Relaxed crystal structures

GaNbO4 (C2/m), relaxed in HSE06:
{"group": "C2/m", "cell": {"a": 12.482, "b": 3.784, "c": 6.606, "beta": 107.84}, "sites": [["Nb", "4i", 0.1033, 0, 0.2316], ["Ga", "4i", 0.1973, 0, 0.8148], ["O", "4i", 0.1374, 0, 0.5141], ["O", "4i", 0.0539, 0, 0.8649], ["O", "4i", 0.3626, 0, 0.7973], ["O", "4i", 0.258, 0, 0.1454]]}

K2InGaS4 (C2/c), relaxed in r2SCAN:
{"group": "C2/c", "cell": {"a": 10.812, "b": 10.746, "c": 15.003, "beta": 101.82}, "sites": [["K", "8f", 0.4511, 0.2046, 0.1129], ["K", "8f", 0.2067, 0.0488, 0.6158], ["In", "8f", 0.3958, 0.1844, 0.8378], ["Ga", "8f", 0.1436, 0.067, 0.3447], ["S", "4e", 0, 0.9448, 0.25], ["S", "4e", 0, 0.4607, 0.25], ["S", "8f", 0.2232, 0.4308, 0.0639], ["S", "8f", 0.2595, 0.1869, 0.267], ["S", "8f", 0.4546, 0.3208, 0.5606]]}

NaGaI4 (I-4), relaxed in HSE06:
{"group": "I-4", "cell": {"a": 7.385, "c": 11.035}, "sites": [["Na", "2a", 0, 0, 0], ["Ga", "2c", 0, 0.5, 0.25], ["I", "8g", 0.2213, 0.3163, 0.1193]]}

GaSeCl (Pnnm), relaxed in r2SCAN:
{"group": "Pnnm", "cell": {"a": 5.592, "b": 14.981, "c": 3.807}, "sites": [["Ga", "4g", 0.464, 0.3102, 0], ["Se", "4g", 0.2342, 0.1721, 0], ["Cl", "4g", 0.2311, 0.4246, 0]]}

InGaSe2Cl2 (P21), relaxed in HSE06:
{"group": "P2_1", "cell": {"a": 7.947, "b": 5.713, "c": 8.229, "beta": 86.24}, "sites": [["Ga", "2a", 0.114, 0.464, 0.1114], ["In", "2a", 0.6193, 0.458, 0.1258], ["Se", "2a", 0.1224, 0.2421, 0.8572], ["Se", "2a", 0.6483, 0.2255, 0.8519], ["Cl", "2a", 0.0938, 0.2418, 0.3228], ["Cl", "2a", 0.6027, 0.2024, 0.3479]]}

Ga2TeSeCl2 (P21), relaxed in r2SCAN:
{"group": "P2_1", "cell": {"a": 7.925, "b": 5.737, "c": 7.735, "beta": 104.53}, "sites": [["Ga", "2a", 0.1483, 0.464, 0.1227], ["Ga", "2a", 0.6616, 0.478, 0.1182], ["Se", "2a", 0.0841, 0.2344, 0.8478], ["Te", "2a", 0.5819, 0.2508, 0.8138], ["Cl", "2a", 0.1946, 0.2354, 0.353], ["Cl", "2a", 0.7248, 0.2344, 0.3401]]}

In2Ga2TeSe3Cl4 (P1), relaxed in HSE06:
{"group": "P1", "cell": {"a": 8.069, "b": 5.846, "c": 8.435, "alpha": 89.14, "beta": 73.57, "gamma": 89.98}, "sites": [["Ga", "1a", 0.114, 0.464, 0.1114], ["Ga", "1a", 0.9294, 0.9505, 0.8901], ["In", "1a", 0.6148, 0.447, 0.1289], ["In", "1a", 0.4381, 0.9459, 0.8783], ["Te", "1a", 0.1883, 0.246, 0.8282], ["Se", "1a", 0.8662, 0.7272, 0.1476], ["Se", "1a", 0.7045, 0.2106, 0.8566], ["Se", "1a", 0.3433, 0.7101, 0.1554], ["Cl", "1a", 0.0453, 0.2302, 0.3203], ["Cl", "1a", 0.9842, 0.7305, 0.6775], ["Cl", "1a", 0.5464, 0.1923, 0.3551], ["Cl", "1a", 0.5122, 0.6867, 0.6593]]}

In3Ga3TeSe5Cl6 (P1), relaxed in HSE06:
{"group": "P1", "cell": {"a": 12.025, "b": 5.811, "c": 8.506, "alpha": 89.33, "beta": 73.86, "gamma": 90}, "sites": [["Ga", "1a", 0.986, 0.464, 0.111], ["Ga", "1a", 0.5298, 0.9424, 0.9121], ["Ga", "1a", 0.8575, 0.9495, 0.8945], ["In", "1a", 0.3159, 0.4457, 0.1363], ["In", "1a", 0.6521, 0.4515, 0.1405], ["In", "1a", 0.2044, 0.9483, 0.8796], ["Te", "1a", 0.0329, 0.2446, 0.8304], ["Se", "1a", 0.1377, 0.7143, 0.1551], ["Se", "1a", 0.4762, 0.7332, 0.1719], ["Se", "1a", 0.8219, 0.7311, 0.1504], ["Se", "1a", 0.3845, 0.2099, 0.8659], ["Se", "1a", 0.697, 0.1987, 0.8769], ["Cl", "1a", 0.9416, 0.2301, 0.3181], ["Cl", "1a", 0.2684, 0.1915, 0.3609], ["Cl", "1a", 0.6065, 0.2136, 0.3732], ["Cl", "1a", 0.2543, 0.6847, 0.6642], ["Cl", "1a", 0.5703, 0.7123, 0.7076], ["Cl", "1a", 0.8914, 0.7267, 0.6847]]}

In3Ga3TeSe5Cl6 (P-1), relaxed in HSE06:
{"group": "P-1", "cell": {"a": 7.998, "b": 6.965, "c": 20.722, "alpha": 95.97, "beta": 79.15, "gamma": 80.46}, "sites": [["In", "2i", 0.1756, 0.0677, 0.042], ["In", "2i", 0.1635, 0.0652, 0.3746], ["In", "2i", 0.1694, 0.0854, 0.7058], ["Ga", "2i", 0.0792, 0.3779, 0.2247], ["Ga", "2i", 0.0816, 0.3933, 0.556], ["Ga", "2i", 0.0834, 0.4026, 0.8861], ["Te", "2i", 0.1478, 0.0383, 0.9074], ["Se", "2i", 0.1242, 0.0431, 0.2501], ["Se", "2i", 0.1306, 0.0601, 0.5819], ["Se", "2i", 0.2023, 0.4004, 0.1078], ["Se", "2i", 0.1992, 0.3977, 0.4373], ["Se", "2i", 0.2048, 0.4195, 0.7682], ["Cl", "2i", 0.4108, 0.8456, 0.0622], ["Cl", "2i", 0.3953, 0.8413, 0.3954], ["Cl", "2i", 0.4065, 0.8617, 0.7233], ["Cl", "2i", 0.2264, 0.5424, 0.2812], ["Cl", "2i", 0.2343, 0.5583, 0.6095], ["Cl", "2i", 0.227, 0.5605, 0.9469]]}

In3Ga3TeSe5Cl6 (P-1), relaxed in HSE06:
{"group": "P-1", "cell": {"a": 12.062, "b": 5.775, "c": 16.238, "alpha": 89.72, "beta": 91.94, "gamma": 90.03}, "sites": [["Ga", "2i", 0.4177, 0.9706, 0.3067], ["Ga", "2i", 0.5757, 0.4713, 0.1978], ["Ga", "2i", 0.899, 0.4618, 0.1953], ["In", "2i", 1.0825, 0.9794, 0.3103], ["In", "2i", 0.7457, 0.9742, 0.3176], ["In", "2i", 0.2515, 0.4664, 0.1839], ["Te", "2i", 1.0632, 0.7456, 0.1599], ["Se", "2i", 0.2616, 0.2351, 0.3227], ["Se", "2i", 0.5721, 0.2467, 0.3251], ["Se", "2i", 0.914, 0.2637, 0.3276], ["Se", "2i", 0.4227, 0.7496, 0.1787], ["Se", "2i", 0.7379, 0.7205, 0.1839], ["Cl", "2i", 1.0869, 0.7222, 0.4222], ["Cl", "2i", 0.4234, 0.7486, 0.4135], ["Cl", "2i", 0.752, 0.7353, 0.4341], ["Cl", "2i", 0.2498, 0.21, 0.072], ["Cl", "2i", 0.5676, 0.2533, 0.0906], ["Cl", "2i", 0.8834, 0.2268, 0.092]]}
